Relaxed point defects in Nb2CoAl3 (Pmna)

Each is one defect in a periodic cell, named by the atoms that it adds and removes. Nearby atoms may have rearranged, and its site needn't be the most stable one. Unless it was free, the lattice is the bulk crystal's, which may come from another functional.

One Nb vacancy (Al24Co8Nb15, net moment 0.8 μB), relaxed in r2SCAN:
47
Lattice="0 -9.9065 0 5.07 4.9533 7.0786 -5.07 -4.9533 7.0786" pbc="T T T"
Co 0 -9.876 0.045
Co 0 -4.932 0.023
Al 0 -2.47 0
Al -1.266 -11.001 1.78
Al 1.266 -1.095 1.78
Nb 0 -8.648 2.668
Nb 0 -3.699 2.701
Al -2.536 -12.375 3.558
Al 2.536 -2.469 3.558
Nb 0 -1.279 4.379
Al -1.279 -8.871 5.321
Al -3.804 -8.83 5.318
Al -1.264 -3.902 5.315
Al 1.264 -3.902 5.315
Al 1.279 1.035 5.321
Al 3.804 1.077 5.318
Nb -2.528 -11.167 6.238
Nb -2.535 -6.191 6.231
Nb 2.535 -6.191 6.231
Nb 2.528 -1.26 6.238
Co 0 -9.903 7.09
Al 0 -7.417 7.07
Co 0 -4.937 7.109
Al 0 -2.481 7.074
Nb -2.517 -8.64 7.918
Nb -2.552 -3.682 7.945
Nb 2.552 -3.682 7.945
Nb 2.517 1.267 7.918
Al -3.781 -10.983 8.828
Al 3.781 -1.076 8.828
Al -1.262 -10.983 8.852
Al -1.267 -6.036 8.856
Al 1.267 -6.036 8.856
Al 1.262 -1.076 8.852
Nb 0 -8.632 9.765
Nb 0 -3.692 9.783
Co -2.544 -9.884 10.593
Co -2.544 -4.927 10.6
Co 2.544 -4.927 10.6
Al -2.497 -2.446 10.636
Al 2.497 -2.446 10.636
Co 2.544 0.022 10.593
Nb 0 -6.217 11.459
Nb 0 -1.261 11.464
Al -1.268 -8.819 12.384
Al 1.268 1.088 12.384
Al 0 -7.392 14.145

One Co vacancy (Al24Co7Nb16, net moment 0.7 μB), relaxed in r2SCAN:
47
Lattice="0 -9.9065 0 5.07 4.9533 7.0786 -5.07 -4.9533 7.0786" pbc="T T T"
Al 0 -7.473 0.049
Co 0 -4.949 0.008
Al -1.265 -6.038 1.771
Al 1.265 -6.038 1.771
Nb 0 -8.626 2.735
Nb 0 -3.683 2.666
Al -2.535 -12.38 3.542
Al -2.536 -7.429 3.542
Al 2.535 -2.473 3.542
Al 2.536 2.477 3.542
Nb 0 -6.223 4.387
Nb 0 -1.241 4.365
Al -1.272 -8.828 5.318
Al -1.265 -3.861 5.296
Al 1.265 -3.861 5.296
Al 1.272 1.078 5.318
Al -3.799 -3.929 5.353
Al 3.799 -3.929 5.353
Nb -2.546 -11.183 6.241
Nb -2.476 -6.226 6.218
Nb 2.476 -6.226 6.218
Nb 2.546 -1.277 6.241
Al 0 -2.449 7.049
Co 0 -9.9 7.085
Al 0 -7.446 7.093
Co 0 -4.944 7.088
Nb -2.546 -8.64 7.921
Nb -2.467 -3.683 7.937
Nb 2.467 -3.683 7.937
Nb 2.546 1.266 7.921
Al -1.271 -10.991 8.84
Al -3.799 -5.976 8.804
Al 3.799 -5.976 8.804
Al 1.271 -1.084 8.84
Al -1.266 -6.049 8.858
Al 1.266 -6.049 8.858
Nb 0 -8.669 9.785
Nb 0 -3.695 9.767
Co -2.538 -9.892 10.6
Co -2.526 -4.959 10.624
Co 2.526 -4.959 10.624
Co 2.538 0.014 10.6
Nb 0 -1.283 11.426
Nb 0 -6.235 11.487
Al -1.265 -3.877 12.387
Al 1.265 -3.877 12.387
Al 0 -2.431 14.102

One Al vacancy (Al23Co8Nb16, net moment 1.5 μB), relaxed in r2SCAN:
47
Lattice="0 -9.9065 0 5.07 4.9533 7.0786 -5.07 -4.9533 7.0786" pbc="T T T"
Co 0.01 -9.878 0.03
Al -1.16 -6.051 1.813
Al 1.267 -1.095 1.77
Nb -0.032 -8.696 2.717
Nb 0.034 -3.692 2.693
Co -2.519 -9.899 3.524
Al 2.422 -7.406 3.467
Co -2.514 -4.95 3.527
Co 2.436 -4.944 3.478
Al 2.537 -2.445 3.566
Nb -0.017 -6.212 4.424
Nb -0.005 -1.264 4.386
Al -1.269 -8.81 5.315
Al -1.266 -3.857 5.303
Al 1.27 -3.859 5.338
Al 3.818 -3.837 5.346
Al 1.266 1.073 5.317
Nb -2.518 -11.166 6.194
Nb -2.53 -6.217 6.232
Nb 2.533 -6.212 6.216
Nb 2.57 -1.25 6.248
Co -4.971 -9.897 7.14
Co -0.021 -9.903 7.091
Al 0.007 -7.435 7.084
Co -0.016 -4.946 7.094
Al 0.003 -2.463 7.082
Al -4.957 -12.359 7.151
Nb -2.569 -8.646 7.925
Nb -2.503 -3.742 7.901
Nb 2.554 -3.7 7.935
Nb 2.556 1.237 7.932
Al -1.375 -11.005 8.805
Al 3.8 -6.058 8.838
Al 1.267 -6.034 8.848
Al 1.267 -1.08 8.848
Al -1.265 -6.058 8.859
Nb -0.022 -8.669 9.765
Nb -0.019 -3.7 9.762
Al 2.528 -7.435 10.612
Co -2.545 -4.925 10.588
Al 2.532 -2.463 10.614
Nb -0.035 -1.25 11.448
Nb 0.002 -6.212 11.48
Al 1.265 -3.859 12.359
Al -1.283 -3.837 12.351
Al 1.269 1.073 12.379
Al -0.002 -2.445 14.13
